Relaxed structures: Cmcm ScSi(111) on Im-3m W(100)

3 cells of ScSi(111) on 8 of W(100), with [11-2] along [001]; the film is strained by −1.2% and −2.9% in the plane and +0.6% along its normal. The learned potential PET-MAD placed the film on the substrate, for up to three pairs of terminations. DFT then relaxed up to 6 Å on each side of the interface, with the rest of the substrate held and the rest of the film rigid, and the same atoms of each slab alone.

The interface (30 Sc, 30 Si and 64 W atoms), relaxed in r2SCAN+rVV10:
124
Lattice="-6.3177 0 0 -3.1589 -12.6354 0 0 0 38.4" pbc="T T F"
W -7.891 -11.056 7.178
W -4.732 -11.056 7.178
W -7.891 -7.898 7.178
W -4.732 -7.898 7.178
W -4.732 -4.739 7.178
W -1.573 -4.739 7.178
W -4.732 -1.58 7.178
W -1.573 -1.58 7.178
W -6.315 -9.476 8.573
W -3.156 -9.476 8.573
W -6.315 -6.317 8.573
W -3.156 -6.317 8.573
W -6.315 -3.158 8.573
W -3.156 -3.158 8.573
W -6.315 0.001 8.573
W -3.156 0.001 8.573
W -7.897 -11.056 10.224
W -4.738 -11.056 10.224
W -7.897 -7.897 10.224
W -4.738 -7.897 10.224
W -4.738 -4.738 10.224
W -1.579 -4.738 10.224
W -4.738 -1.579 10.224
W -1.579 -1.579 10.224
W -6.318 -9.477 11.767
W -3.159 -9.477 11.767
W -6.318 -6.318 11.767
W -3.159 -6.318 11.767
W -6.318 -3.159 11.767
W -3.159 -3.159 11.767
W -3.159 0 11.767
W 0 0 11.767
W -7.897 -7.899 13.349
W -7.895 -11.063 13.367
W -4.734 -11.063 13.368
W -4.738 -7.895 13.351
W -4.74 -4.723 13.365
W -1.583 -4.724 13.367
W -4.741 -1.577 13.376
W -1.58 -1.577 13.379
W -6.308 -9.484 14.898
W -3.153 -9.477 14.917
W -6.319 -6.296 14.88
W -3.157 -6.301 14.892
W -3.156 -3.144 14.937
W -6.314 -0.01 14.934
W -3.151 -0.007 14.94
W -6.319 -3.15 14.964
W -7.89 -11.066 16.505
W -4.717 -11.031 16.549
W -7.891 -7.898 16.452
W -4.737 -7.888 16.458
W -4.739 -4.73 16.546
W -1.588 -4.737 16.532
W -4.747 -1.574 16.583
W -1.581 -1.572 16.573
W -6.277 -6.314 17.893
W -6.314 -9.479 17.994
W -3.16 -6.462 18.029
W -3.153 -3.162 17.992
W -0.023 0.001 18.03
W -6.222 -12.535 18.125
W -3.045 -9.246 18.099
W -6.395 -3.25 18.244
Si -8.05 -11.123 19.247
Si -5.132 -7.818 19.454
Sc -4.563 -1.496 19.953
Sc -4.271 -10.43 20.134
Sc -7.599 -5.704 20.127
Sc -4.494 -5.085 20.248
Si -2.368 -3.323 20.209
Si -3.129 -7.597 20.537
Sc -1.349 -0.916 20.455
Sc -7.294 -9.093 20.742
Si -6.412 -11.743 20.772
Si -6.396 -3.254 20.833
Si -3.341 -9.242 22.477
Si -6.503 -5.007 22.491
Si -3.417 -0.809 22.487
Sc -8.555 -11.661 22.607
Sc -5.325 -7.446 22.573
Sc -2.238 -3.255 22.767
Sc -5.434 -10.84 23.21
Sc -2.28 -6.658 23.186
Si -4.305 -4.889 23.34
Sc -5.454 -2.414 23.259
Si -1.16 -0.649 23.347
Si -7.439 -9.063 23.417
Si -7.677 -10.759 25.095
Si -4.518 -6.547 25.095
Si -1.359 -2.335 25.095
Sc -3.378 -9.001 25.25
Sc -6.537 -4.789 25.25
Sc -3.378 -0.577 25.25
Sc -3.441 -12.355 25.84
Sc -6.6 -8.143 25.84
Sc -3.441 -3.931 25.84
Si -5.463 -10.596 25.993
Si -2.304 -6.384 25.993
Si -5.463 -2.173 25.993
Si -5.696 -12.264 27.687
Si -2.537 -8.052 27.687
Si -5.696 -3.84 27.687
Sc -7.726 -10.505 27.855
Sc -4.568 -6.293 27.855
Sc -1.409 -2.082 27.855
Sc -4.599 -9.657 28.445
Sc -1.441 -5.445 28.445
Sc -4.599 -1.233 28.445
Si -3.49 -12.133 28.572
Si -6.649 -7.921 28.572
Si -3.49 -3.709 28.572
Sc -5.764 -12.024 30.418
Si -6.817 -9.531 30.393
Sc -2.606 -7.812 30.418
Si -3.659 -5.319 30.393
Sc -5.764 -3.6 30.418
Si -0.5 -1.107 30.393
Sc -8.922 -11.228 30.958
Sc -5.763 -7.016 30.958
Sc -2.604 -2.804 30.958
Si -4.622 -9.521 31.279
Si -1.463 -5.309 31.279
Si -4.622 -1.097 31.279

The strained slab of Cmcm ScSi(111) alone (30 Sc and 30 Si atoms), relaxed in r2SCAN+rVV10:
60
Lattice="-6.3177 0 0 -3.1589 -12.6354 0 0 0 25.6" pbc="T T F"
Si -8.501 -11.766 7.04
Si -5.342 -7.554 7.039
Si -2.184 -3.342 7.039
Sc -4.215 -10.058 7.359
Sc -7.374 -5.846 7.36
Sc -4.215 -1.634 7.359
Si -6.313 -11.769 7.911
Sc -7.369 -9.269 7.92
Si -3.154 -7.558 7.911
Sc -4.21 -5.057 7.92
Si -6.313 -3.346 7.911
Sc -1.051 -0.845 7.92
Si -3.339 -9.177 9.762
Si -6.498 -4.965 9.762
Si -3.339 -0.753 9.762
Sc -8.528 -11.642 9.872
Sc -5.37 -7.43 9.872
Sc -2.211 -3.218 9.872
Sc -5.426 -10.805 10.474
Sc -2.267 -6.594 10.474
Sc -5.426 -2.382 10.474
Si -7.442 -9.037 10.641
Si -4.283 -4.825 10.641
Si -1.124 -0.613 10.641
Si -7.664 -10.714 12.354
Si -4.505 -6.502 12.354
Si -1.347 -2.29 12.354
Sc -3.366 -8.956 12.509
Sc -6.525 -4.744 12.509
Sc -3.366 -0.532 12.509
Sc -3.429 -12.31 13.099
Sc -6.588 -8.099 13.099
Sc -3.429 -3.887 13.099
Si -5.45 -10.552 13.252
Si -2.292 -6.34 13.252
Si -5.45 -2.128 13.252
Si -5.684 -12.219 14.946
Si -2.525 -8.008 14.946
Si -5.684 -3.796 14.946
Sc -7.714 -10.461 15.114
Sc -4.556 -6.249 15.114
Sc -1.397 -2.037 15.114
Sc -4.587 -9.612 15.704
Sc -1.428 -5.4 15.704
Sc -4.587 -1.189 15.704
Si -3.478 -12.088 15.831
Si -6.637 -7.877 15.831
Si -3.478 -3.665 15.831
Sc -5.752 -11.979 17.677
Si -6.805 -9.486 17.652
Sc -2.593 -7.767 17.677
Si -3.647 -5.275 17.652
Sc -5.752 -3.555 17.677
Si -0.488 -1.063 17.652
Sc -8.91 -11.183 18.217
Sc -5.751 -6.971 18.217
Sc -2.592 -2.759 18.217
Si -4.61 -9.476 18.538
Si -1.451 -5.265 18.538
Si -4.61 -1.053 18.538
